Relaxed point defects in ThCoSi3 (I4mm)

Each is one defect in a periodic cell, named by the atoms that it adds and removes. Nearby atoms may have rearranged, and its site needn't be the most stable one. Unless it was free, the lattice is the bulk crystal's, which may come from another functional.

One Th vacancy (Co10Si30Th9), relaxed in r2SCAN:
49
Lattice="-8.3169 4.1584 0 -4.1584 -8.3169 0 4.1584 0 9.4404" pbc="T T T"
Co -6.261 -6.211 1.5
Co -10.371 -2.05 1.499
Co -6.235 -2.076 1.474
Co -2.114 -2.102 1.508
Co -6.222 2.043 1.5
Si -4.159 -6.331 2.331
Si -10.5 -4.16 2.317
Si -0.005 -1.986 2.332
Si -1.991 0.003 2.332
Si -2.083 -4.159 2.44
Si -6.236 -4.144 2.414
Si -8.304 -2.07 2.415
Si -4.177 -2.081 2.43
Si -6.239 -0.016 2.428
Si -4.161 2.07 2.426
Si -8.335 -4.159 3.896
Si -0.002 0.003 3.948
Si -4.161 -4.177 3.952
Si -8.317 0.013 3.952
Si -4.149 0.002 3.953
Th -2.071 -6.255 4.683
Th -6.249 -6.229 4.683
Th -6.253 -2.095 4.721
Th -2.078 -2.073 4.684
Th -6.233 2.097 4.681
Co -8.319 -4.157 6.13
Co -4.182 -4.158 6.215
Co -0.001 -4.178 6.214
Co -4.163 0.018 6.215
Co 0.017 0 6.204
Si -4.16 -6.237 7.14
Si -2.087 -4.177 7.138
Si -4.171 -2.075 7.144
Si 0.015 -2.085 7.139
Si -6.24 0.016 7.143
Si -2.078 0.021 7.14
Si 0.006 -6.3 7.202
Si -6.305 -4.178 7.204
Si 2.141 0.01 7.199
Si -4.176 2.143 7.197
Si -1.967 -6.332 8.72
Si -6.332 -2.194 8.718
Si -2.08 -2.078 8.656
Si 2.167 -1.965 8.726
Si -2.196 2.166 8.719
Th -4.17 -4.182 9.402
Th 0.021 -4.169 9.4
Th -4.183 0.01 9.4
Th 0.006 0.021 9.399

One Co vacancy (Co9Si30Th10), relaxed in r2SCAN:
49
Lattice="-8.3169 4.1584 0 -4.1584 -8.3169 0 4.1584 0 9.4404" pbc="T T T"
Th -4.159 -8.308 0.013
Co -6.239 -6.236 1.478
Co -10.394 -2.083 1.496
Co -6.236 -2.076 1.473
Co -2.087 -2.073 1.481
Co -6.238 2.074 1.481
Si -4.16 -6.229 2.419
Si -10.372 -4.164 2.419
Si -6.241 -4.154 2.414
Si -2.087 -4.157 2.418
Si -8.311 -2.068 2.421
Si -4.165 -2.068 2.418
Si -0.004 -2.094 2.412
Si -6.218 -0.004 2.419
Si -2.11 0.004 2.417
Si -4.158 2.064 2.417
Si -8.314 -4.158 3.933
Si -4.16 -4.159 3.932
Si -8.322 0.001 3.932
Si -4.161 0.003 3.945
Si 0 -0.003 3.887
Th -2.083 -6.239 4.706
Th -6.239 -2.076 4.697
Th -2.081 -2.077 4.701
Th -6.236 2.082 4.704
Th -2.083 2.076 4.704
Co -8.319 -4.155 6.211
Co -4.167 -4.16 6.21
Co 0.006 -4.158 6.21
Co -4.157 -0.003 6.216
Si -4.164 -6.247 7.149
Si -2.08 -4.156 7.148
Si -4.156 -2.084 7.148
Si 0.002 -2.066 7.144
Si -2.067 -0.003 7.148
Si -0.001 -6.237 7.152
Si -6.247 -4.161 7.152
Si -6.234 0.004 7.151
Si 2.076 0 7.155
Si -4.158 2.084 7.157
Si -2.081 -6.234 8.644
Si -2.079 -2.081 8.643
Si 2.081 -2.077 8.648
Si -2.084 2.079 8.648
Si -6.239 -2.08 8.662
Th -4.167 -4.156 9.423
Th 0.007 -4.156 9.423
Th -4.158 -0.009 9.423
Th -0.002 0.001 9.405

One Si vacancy (Co10Si29Th10), relaxed in r2SCAN:
49
Lattice="-8.3169 4.1584 0 -4.1584 -8.3169 0 4.1584 0 9.4404" pbc="T T T"
Th 0.002 -0.003 0.053
Co -6.232 -6.238 1.489
Co -10.395 -2.08 1.49
Co -6.237 -2.079 1.497
Co -2.075 -2.081 1.492
Co -6.237 2.081 1.489
Si -4.154 -6.086 2.405
Si -10.242 -4.158 2.406
Si -6.197 -4.164 2.426
Si -2.079 -4.162 2.417
Si -8.321 -2.116 2.426
Si -4.154 -2.035 2.424
Si -6.272 0.007 2.426
Si -2.251 0.002 2.397
Si -8.313 1.923 2.405
Si -4.156 2.075 2.415
Si -8.28 -4.182 3.956
Si -4.133 -4.127 3.959
Si -8.341 -0.036 3.959
Si -4.196 0.028 3.958
Th -2.114 -6.288 4.692
Th -6.237 -2.079 4.707
Th -2.042 -2.032 4.684
Th -2.031 2.04 4.694
Th -6.285 2.125 4.694
Co -8.305 -4.163 6.206
Co -0.002 -4.176 6.211
Co -4.161 -4.148 6.21
Co -4.171 0.011 6.209
Co 0.007 0.002 6.25
Si -0.006 -6.259 7.149
Si -4.154 -6.234 7.127
Si -6.246 -4.177 7.15
Si -2.078 -4.151 7.118
Si -4.137 -2.074 7.126
Si -0.009 -2.079 7.118
Si -6.243 0.016 7.135
Si -2.084 0 7.121
Si 2.097 0 7.141
Si -4.163 2.094 7.14
Si -2.078 -2.075 8.648
Si -2.07 -6.245 8.661
Si -6.243 -2.09 8.664
Si 2.08 -2.066 8.663
Si -2.086 2.083 8.662
Th -4.134 -4.156 9.398
Th 0.002 -4.14 9.396
Th -4.166 -0.017 9.396
Th -0.023 0.005 9.394
